Relaxed point defects in Y3O3F2PZn (R-3m)

Each is one defect in a periodic cell, named by the atoms that it adds and removes. Nearby atoms may have rearranged, and its site needn't be the most stable one. Unless it was free, the lattice is the bulk crystal's, which may come from another functional.

One interstitial H atom (F28HO42P14Y42Zn14, charge +1), loosely relaxed in r2SCAN:
141
Lattice="-7.6655 -6.6385 0 1.9164 -9.9578 0 -3.8327 -2.2128 22.6565" pbc="T T T"
O -5.748 -14.383 0.868
O -3.832 -11.062 0.865
O 0.001 -11.063 0.868
O -5.75 -7.744 0.865
O -1.916 -7.743 0.867
O -3.832 -4.425 0.864
O 0.001 -4.425 0.864
Y -5.748 -12.171 1.403
Y -1.916 -12.17 1.403
Y -3.833 -8.85 1.403
Y 0.001 -8.851 1.404
Y -5.749 -5.532 1.404
Y -1.916 -5.531 1.402
Y 0 -2.213 1.404
F -3.831 -13.276 2.445
F -5.75 -9.958 2.445
F -1.917 -9.957 2.446
F -3.834 -6.638 2.445
F 0 -6.638 2.445
F -1.916 -3.319 2.445
F -7.664 -6.638 2.453
F -5.748 -12.172 3.812
F -1.916 -12.169 3.813
F -7.666 -8.851 3.814
F -3.835 -8.851 3.811
F -0.001 -8.85 3.814
F -5.749 -5.531 3.815
F -1.917 -5.532 3.809
Y -3.829 -13.275 4.828
Y -5.751 -9.962 4.827
Y -1.921 -9.954 4.827
Y -7.666 -6.638 4.837
Y -3.832 -6.635 4.826
Y -0.004 -6.639 4.826
Y -1.914 -3.32 4.826
O -5.749 -14.385 5.392
O -7.666 -11.067 5.391
O -3.833 -11.064 5.392
O 0.001 -11.062 5.391
O -5.75 -7.745 5.391
O -1.919 -7.743 5.391
O -3.829 -4.425 5.392
O -7.666 -13.276 7.101
O -3.832 -13.277 7.102
O -5.751 -9.958 7.101
O -1.918 -9.955 7.101
O -7.665 -6.639 7.135
O -3.834 -6.637 7.102
O -1.915 -3.317 7.101
Y -5.75 -14.35 7.633
Y -7.67 -11.065 7.647
Y -3.836 -11.062 7.65
Y -0.03 -11.074 7.633
Y -5.724 -7.759 7.632
Y -1.921 -7.738 7.647
Y -3.83 -4.422 7.647
P -7.697 -15.466 9.686
P -5.75 -12.161 9.667
P -1.926 -12.171 9.664
P -7.67 -8.884 9.687
P -3.827 -8.855 9.664
P -5.713 -5.518 9.688
P -1.916 -5.528 9.678
Zn -7.661 -6.638 9.97
Zn -7.652 -13.251 10.448
Zn -3.843 -13.258 10.442
Zn -5.72 -9.957 10.442
Zn -1.925 -9.98 10.443
Zn -3.806 -6.668 10.447
Zn -1.944 -3.323 10.448
Zn -7.706 -15.463 12.193
Zn -5.741 -12.161 12.227
Zn -1.923 -12.169 12.225
Zn -7.666 -8.905 12.192
Zn -3.828 -8.853 12.225
Zn -5.7 -5.507 12.194
Zn -1.912 -5.531 12.234
P -7.657 -6.644 12.792
P -7.65 -13.273 13.007
P -3.832 -13.276 13.006
P -5.737 -9.954 13.006
P -1.91 -9.964 13.005
P -3.823 -6.648 13.007
P -1.922 -3.318 13.006
H -7.669 -6.636 14.236
Y -5.744 -14.315 15.044
Y -3.828 -11.065 15.018
Y -7.672 -11.046 15.007
Y -9.638 -7.782 15.044
Y -5.684 -7.781 15.042
Y -1.887 -7.746 15.007
Y -3.838 -4.447 15.007
O -7.627 -15.508 15.546
O -7.665 -8.811 15.544
O -5.779 -5.552 15.544
O -1.932 -12.188 15.575
O -5.753 -12.146 15.574
O -3.804 -8.857 15.574
O -1.914 -5.532 15.562
O -5.746 -14.361 17.278
O -3.831 -11.063 17.281
O -7.669 -11.042 17.264
O -9.598 -7.754 17.278
O -5.729 -7.755 17.277
O -1.893 -7.749 17.265
O -3.846 -4.439 17.264
Y -7.657 -15.491 17.833
Y -9.58 -12.17 17.83
Y -5.753 -12.15 17.849
Y -1.928 -12.185 17.849
Y -3.811 -8.855 17.848
Y -7.665 -8.844 17.833
Y -5.751 -5.537 17.832
F -7.663 -6.638 18.837
F -7.665 -13.264 18.851
F -3.831 -13.279 18.86
F -9.59 -9.965 18.852
F -5.749 -9.954 18.859
F -1.912 -9.957 18.859
F -3.82 -6.642 18.851
F -7.658 -15.487 20.214
F -9.58 -12.171 20.223
F -5.748 -12.168 20.224
F -1.917 -12.17 20.224
F -3.831 -8.852 20.223
F -7.67 -8.847 20.213
F -5.749 -5.538 20.213
Y -9.58 -16.597 21.267
Y -7.665 -13.276 21.264
Y -3.833 -13.277 21.267
Y -9.582 -9.958 21.264
Y -5.749 -9.956 21.267
Y -7.665 -6.638 21.265
Y -3.831 -6.638 21.264
O -9.579 -14.386 21.8
O -5.748 -14.384 21.8
O -7.665 -11.062 21.8
O -3.832 -11.064 21.802
O -9.581 -7.744 21.801
O -5.749 -7.745 21.799
O -3.834 -4.427 21.8

One interstitial H atom (F28HO42P14Y42Zn14, charge -1), loosely relaxed in r2SCAN:
141
Lattice="-7.6655 -6.6385 0 1.9164 -9.9578 0 -3.8327 -2.2128 22.6565" pbc="T T T"
O -5.75 -14.381 0.86
O -3.835 -11.065 0.861
O 0.001 -11.064 0.86
O -5.747 -7.745 0.861
O -1.917 -7.745 0.86
O -3.833 -4.425 0.863
O 0 -4.423 0.861
Y -5.753 -12.173 1.41
Y -1.917 -12.169 1.411
Y -3.829 -8.854 1.409
Y 0 -8.852 1.414
Y -5.75 -5.534 1.411
Y -1.915 -5.533 1.411
Y 0 -2.209 1.41
F -3.834 -13.278 2.428
F -5.749 -9.958 2.428
F -1.912 -9.964 2.425
F -7.663 -6.631 2.424
F -3.831 -6.641 2.427
F -0.008 -6.642 2.426
F -1.916 -3.316 2.428
F -5.773 -12.179 3.781
F -1.922 -12.171 3.793
F -3.815 -8.868 3.783
F -0.002 -8.854 3.788
F -7.66 -8.827 3.782
F -5.749 -5.536 3.791
F -1.915 -5.53 3.792
Y -5.751 -9.958 4.836
Y -3.839 -13.287 4.852
Y -1.915 -9.96 4.871
Y -7.666 -6.638 4.868
Y -3.825 -6.638 4.85
Y -0.003 -6.639 4.87
Y -1.923 -3.312 4.85
O -5.742 -14.378 5.359
O -3.868 -11.093 5.363
O 0.002 -11.076 5.358
O -7.675 -11.023 5.362
O -5.708 -7.76 5.364
O -1.928 -7.742 5.359
O -3.833 -4.427 5.383
H 0.008 -8.843 6.829
O -3.854 -13.32 7.103
O -7.668 -13.109 7.112
O -5.753 -9.959 7.101
O -2.067 -10.047 7.111
O -7.518 -6.728 7.11
O -3.785 -6.637 7.102
O -1.94 -3.279 7.102
Y -5.873 -14.459 7.616
Y -0.009 -10.917 7.615
Y -1.794 -7.814 7.617
Y -3.894 -11.127 7.66
Y -7.695 -10.984 7.659
Y -5.665 -7.76 7.661
Y -3.832 -4.423 7.655
P -7.666 -15.491 9.748
P -5.765 -12.177 9.694
P -1.91 -12.171 9.687
P -3.822 -8.859 9.693
P -7.667 -8.835 9.695
P -5.75 -5.524 9.685
P -1.922 -5.541 9.687
Zn -7.669 -13.27 10.449
Zn -3.83 -13.27 10.43
Zn -5.745 -9.96 10.434
Zn -7.646 -6.638 10.444
Zn -3.837 -6.647 10.432
Zn -1.906 -3.33 10.431
Zn -1.919 -9.974 10.45
Zn -7.668 -15.485 12.242
Zn -5.746 -12.167 12.217
Zn -1.918 -12.171 12.218
Zn -7.668 -8.846 12.219
Zn -3.836 -8.847 12.22
Zn -5.747 -5.53 12.216
Zn -1.916 -5.528 12.216
P -7.662 -13.272 13.022
P -3.83 -13.278 13.013
P -5.746 -9.957 13.014
P -1.918 -9.962 13.019
P -7.657 -6.64 13.02
P -3.828 -6.638 13.013
P -1.913 -3.319 13.012
Y -5.745 -14.386 14.996
Y -7.662 -11.065 14.996
Y -3.83 -11.065 14.995
Y -9.579 -7.749 14.995
Y -5.746 -7.746 14.996
Y -1.913 -7.747 14.996
Y -3.828 -4.426 14.995
O -7.664 -15.49 15.569
O -5.747 -12.17 15.57
O -1.916 -12.17 15.569
O -7.664 -8.851 15.569
O -3.832 -8.85 15.57
O -5.746 -5.53 15.57
O -1.916 -5.532 15.57
O -5.748 -14.383 17.277
O -7.664 -11.064 17.277
O -3.832 -11.063 17.277
O -9.581 -7.744 17.276
O -5.748 -7.744 17.277
O -1.915 -7.744 17.276
O -3.831 -4.424 17.278
Y -7.664 -15.49 17.818
Y -9.581 -12.17 17.818
Y -5.748 -12.171 17.818
Y -1.915 -12.17 17.818
Y -7.664 -8.851 17.817
Y -3.831 -8.851 17.818
Y -5.748 -5.532 17.818
F -7.664 -13.278 18.86
F -3.832 -13.277 18.861
F -9.58 -9.957 18.86
F -5.749 -9.958 18.86
F -1.915 -9.957 18.86
F -7.665 -6.639 18.86
F -3.832 -6.638 18.86
F -7.664 -15.49 20.226
F -9.581 -12.171 20.225
F -5.748 -12.171 20.225
F -1.916 -12.17 20.225
F -7.665 -8.851 20.226
F -3.834 -8.852 20.225
F -5.749 -5.532 20.226
Y -9.582 -16.597 21.263
Y -7.666 -13.278 21.263
Y -3.832 -13.276 21.263
Y -9.58 -9.958 21.263
Y -5.748 -9.958 21.263
Y -7.665 -6.639 21.265
Y -3.833 -6.638 21.263
O -9.583 -14.384 21.796
O -5.749 -14.384 21.799
O -7.664 -11.066 21.796
O -3.832 -11.065 21.798
O -9.582 -7.746 21.799
O -5.748 -7.746 21.799
O -3.832 -4.425 21.796

One interstitial H atom (F64HO96P32Y96Zn32, atomic moments summing to 0.6 μB), relaxed in r2SCAN:
321
Lattice="-15.331 0 0 -7.6655 -13.277 0 -7.6655 4.4257 22.6565" pbc="T T T"
O -19.163 -11.063 0.858
O -15.331 -11.063 0.856
O -11.499 -11.063 0.858
O -7.666 -11.064 0.859
O -17.247 -7.744 0.857
O -13.415 -7.744 0.856
O -9.582 -7.744 0.856
O -5.749 -7.744 0.856
O -15.331 -4.426 0.858
O -11.498 -4.425 0.856
O -7.665 -4.425 0.855
O -3.833 -4.425 0.856
O -13.415 -1.106 0.859
O -9.582 -1.106 0.856
O -5.75 -1.106 0.856
O -1.916 -1.106 0.859
Y -21.08 -12.17 1.401
Y -17.247 -12.17 1.4
Y -13.415 -12.17 1.4
Y -9.582 -12.17 1.401
Y -19.164 -8.85 1.4
Y -15.331 -8.851 1.399
Y -7.666 -8.85 1.4
Y -11.498 -8.85 1.4
Y -17.248 -5.532 1.4
Y -13.414 -5.532 1.4
Y -9.581 -5.531 1.399
Y -5.75 -5.531 1.399
Y -15.331 -2.213 1.401
Y -11.498 -2.213 1.4
Y -7.666 -2.213 1.399
Y -3.834 -2.213 1.4
F -21.08 -9.956 2.438
F -17.247 -9.957 2.438
F -13.416 -9.957 2.438
F -9.583 -9.956 2.438
F -19.165 -6.637 2.437
F -15.332 -6.638 2.438
F -11.499 -6.637 2.437
F -7.666 -6.637 2.437
F -17.249 -3.319 2.438
F -13.415 -3.319 2.438
F -9.582 -3.319 2.437
F -5.75 -3.319 2.438
F -15.332 0.001 2.44
F -11.498 0.001 2.438
F -7.666 0 2.437
F -3.834 0.001 2.438
F -21.081 -12.17 3.807
F -17.248 -12.17 3.806
F -13.416 -12.17 3.806
F -9.583 -12.17 3.807
F -19.164 -8.85 3.806
F -15.331 -8.851 3.806
F -11.499 -8.85 3.806
F -7.666 -8.85 3.806
F -17.248 -5.532 3.806
F -13.415 -5.532 3.806
F -9.582 -5.531 3.806
F -5.75 -5.531 3.806
F -15.332 -2.213 3.807
F -11.499 -2.212 3.806
F -7.666 -2.213 3.806
F -3.834 -2.212 3.806
Y -21.08 -9.956 4.838
Y -17.247 -9.957 4.839
Y -13.417 -9.957 4.838
Y -9.584 -9.956 4.838
Y -19.165 -6.638 4.839
Y -15.332 -6.639 4.838
Y -11.499 -6.638 4.839
Y -7.666 -6.637 4.84
Y -17.249 -3.32 4.838
Y -13.415 -3.32 4.838
Y -9.582 -3.319 4.84
Y -5.751 -3.319 4.84
Y -15.332 0.001 4.84
Y -11.498 0.001 4.838
Y -7.666 0 4.839
Y -3.835 0.001 4.838
O -22.997 -11.063 5.39
O -19.164 -11.063 5.389
O -15.332 -11.064 5.39
O -11.5 -11.063 5.389
O -21.081 -7.744 5.39
O -17.248 -7.745 5.39
O -13.415 -7.744 5.39
O -9.582 -7.744 5.39
O -19.164 -4.426 5.39
O -15.332 -4.426 5.389
O -11.499 -4.425 5.391
O -7.666 -4.425 5.391
O -17.249 -1.106 5.39
O -13.415 -1.106 5.39
O -9.582 -1.106 5.391
O -5.75 -1.106 5.39
O -21.08 -9.957 7.098
O -17.246 -9.957 7.098
O -13.416 -9.957 7.098
O -9.582 -9.957 7.097
O -19.164 -6.638 7.099
O -15.331 -6.64 7.098
O -11.499 -6.638 7.099
O -7.666 -6.638 7.099
O -17.248 -3.319 7.098
O -13.415 -3.319 7.098
O -9.582 -3.319 7.1
O -5.75 -3.319 7.099
O -15.331 0 7.103
O -11.498 0 7.098
O -7.666 0.001 7.099
O -3.833 0 7.098
Y -22.999 -11.057 7.656
Y -19.162 -11.063 7.658
Y -15.333 -11.065 7.662
Y -11.504 -11.063 7.658
Y -21.081 -7.744 7.662
Y -17.249 -7.746 7.662
Y -13.417 -7.746 7.662
Y -9.584 -7.744 7.662
Y -19.167 -4.428 7.662
Y -15.333 -4.431 7.658
Y -11.499 -4.428 7.662
Y -7.667 -4.426 7.663
Y -17.256 -1.111 7.656
Y -13.41 -1.111 7.656
Y -9.582 -1.107 7.662
Y -5.753 -1.107 7.662
P -22.994 -8.846 9.659
P -19.162 -8.849 9.663
P -15.329 -8.849 9.661
P -11.498 -8.849 9.663
P -21.078 -5.53 9.664
P -17.246 -5.531 9.662
P -13.414 -5.53 9.663
P -9.581 -5.53 9.665
P -19.164 -2.212 9.659
P -15.33 -2.231 9.663
P -11.495 -2.212 9.659
P -7.664 -2.21 9.664
P -17.264 1.12 9.663
P -13.398 1.119 9.664
P -9.581 1.109 9.663
P -5.748 1.109 9.663
Zn -15.333 0.001 10.276
Zn -17.247 -9.957 10.435
Zn -13.415 -9.957 10.435
Zn -24.91 -9.943 10.44
Zn -21.082 -9.944 10.44
Zn -22.997 -6.635 10.437
Zn -19.164 -6.638 10.437
Zn -15.331 -6.638 10.435
Zn -11.499 -6.637 10.437
Zn -21.082 -3.319 10.437
Zn -17.259 -3.323 10.44
Zn -13.404 -3.321 10.44
Zn -9.581 -3.318 10.437
Zn -19.173 -0.008 10.44
Zn -11.491 -0.007 10.44
Zn -7.666 0.002 10.437
Zn -15.33 -8.851 12.211
Zn -22.995 -8.848 12.216
Zn -19.161 -8.849 12.216
Zn -11.498 -8.849 12.215
Zn -21.079 -5.531 12.216
Zn -17.247 -5.534 12.216
Zn -13.413 -5.533 12.215
Zn -9.581 -5.531 12.216
Zn -19.164 -2.214 12.216
Zn -15.332 -2.244 12.211
Zn -11.496 -2.213 12.216
Zn -7.665 -2.212 12.216
Zn -17.278 1.126 12.21
Zn -13.388 1.124 12.212
Zn -9.58 1.107 12.216
Zn -5.75 1.107 12.216
P -15.334 0.001 12.848
P -24.912 -9.952 12.984
P -21.082 -9.953 12.984
P -17.245 -9.957 12.98
P -13.417 -9.957 12.98
P -22.997 -6.638 12.984
P -19.165 -6.638 12.984
P -15.331 -6.642 12.98
P -11.498 -6.638 12.984
P -21.081 -3.32 12.984
P -17.253 -3.321 12.984
P -13.411 -3.32 12.984
P -9.582 -3.319 12.984
P -19.168 -0.004 12.985
P -11.497 -0.003 12.984
P -7.667 -0.001 12.983
H -15.329 0.002 14.653
Y -24.908 -7.743 14.991
Y -21.08 -7.744 14.991
Y -17.244 -7.743 14.989
Y -13.412 -7.743 14.989
Y -22.994 -4.423 14.988
Y -19.161 -4.421 14.991
Y -15.328 -4.449 14.992
Y -11.495 -4.42 14.991
Y -21.075 -1.106 14.991
Y -17.221 -1.091 15.001
Y -13.435 -1.09 15.001
Y -9.582 -1.105 14.991
Y -19.183 2.228 14.992
Y -15.328 2.189 15.001
Y -11.474 2.228 14.992
Y -7.663 2.215 14.989
O -24.911 -5.53 15.55
O -21.08 -5.53 15.55
O -15.33 -2.288 15.549
O -22.996 -2.212 15.55
O -17.312 1.145 15.549
O -13.347 1.146 15.55
O -22.996 -8.854 15.554
O -15.33 -8.85 15.55
O -26.829 -8.841 15.552
O -19.161 -8.841 15.552
O -17.253 -5.537 15.552
O -13.406 -5.537 15.552
O -19.159 -2.21 15.554
O -11.501 -2.21 15.554
O -21.087 1.104 15.552
O -9.572 1.104 15.552
O -24.911 -7.743 17.261
O -21.079 -7.743 17.261
O -17.244 -7.745 17.261
O -13.414 -7.745 17.261
O -22.995 -4.424 17.259
O -19.163 -4.425 17.261
O -15.329 -4.448 17.273
O -11.496 -4.425 17.261
O -21.079 -1.106 17.261
O -17.238 -1.101 17.255
O -13.421 -1.101 17.255
O -9.58 -1.106 17.261
O -19.182 2.225 17.273
O -15.329 2.205 17.255
O -11.477 2.225 17.273
O -7.664 2.216 17.261
Y -22.995 -8.851 17.808
Y -15.329 -8.851 17.814
Y -26.83 -8.848 17.814
Y -19.159 -8.848 17.815
Y -24.911 -5.531 17.81
Y -21.079 -5.531 17.811
Y -17.246 -5.535 17.815
Y -13.412 -5.535 17.815
Y -22.995 -2.212 17.81
Y -19.161 -2.211 17.808
Y -15.329 -2.22 17.805
Y -11.498 -2.211 17.808
Y -21.082 1.109 17.815
Y -17.253 1.111 17.805
Y -13.406 1.112 17.805
Y -9.576 1.109 17.815
F -26.827 -6.637 18.847
F -22.995 -6.638 18.844
F -19.163 -6.637 18.847
F -24.912 -3.318 18.844
F -21.078 -3.318 18.844
F -17.247 -3.316 18.84
F -13.412 -3.315 18.84
F -22.995 0 18.847
F -19.16 -0.002 18.84
F -15.329 0.001 18.846
F -11.499 -0.002 18.841
F -17.242 3.319 18.84
F -13.416 3.319 18.841
F -15.329 -6.648 18.854
F -21.088 3.325 18.854
F -9.571 3.325 18.854
F -26.826 -8.852 20.215
F -22.995 -8.851 20.214
F -19.164 -8.852 20.215
F -15.33 -8.851 20.224
F -24.911 -5.531 20.214
F -21.079 -5.531 20.214
F -17.246 -5.53 20.215
F -13.413 -5.53 20.215
F -22.995 -2.213 20.214
F -19.162 -2.212 20.214
F -15.33 -2.216 20.212
F -11.497 -2.212 20.214
F -21.077 1.106 20.215
F -17.249 1.108 20.212
F -13.41 1.109 20.212
F -9.582 1.105 20.215
Y -22.995 -6.638 21.25
Y -24.912 -3.319 21.25
Y -21.079 -3.319 21.25
Y -17.246 -3.319 21.249
Y -13.414 -3.319 21.249
Y -19.162 0.001 21.249
Y -15.33 0 21.244
Y -11.498 0 21.249
Y -17.246 3.319 21.249
Y -13.414 3.319 21.249
Y -26.828 -6.638 21.252
Y -19.163 -6.638 21.252
Y -15.33 -6.639 21.252
Y -22.996 -0.001 21.252
Y -21.08 3.32 21.252
Y -9.58 3.32 21.252
O -28.743 -7.744 21.797
O -24.912 -7.745 21.795
O -21.079 -7.745 21.795
O -17.248 -7.744 21.797
O -26.828 -4.425 21.795
O -22.996 -4.426 21.795
O -19.163 -4.425 21.795
O -15.33 -4.426 21.796
O -24.912 -1.107 21.795
O -21.079 -1.106 21.795
O -17.246 -1.106 21.793
O -13.414 -1.106 21.793
O -22.996 2.211 21.797
O -19.163 2.213 21.796
O -15.33 2.213 21.793
O -11.497 2.213 21.796
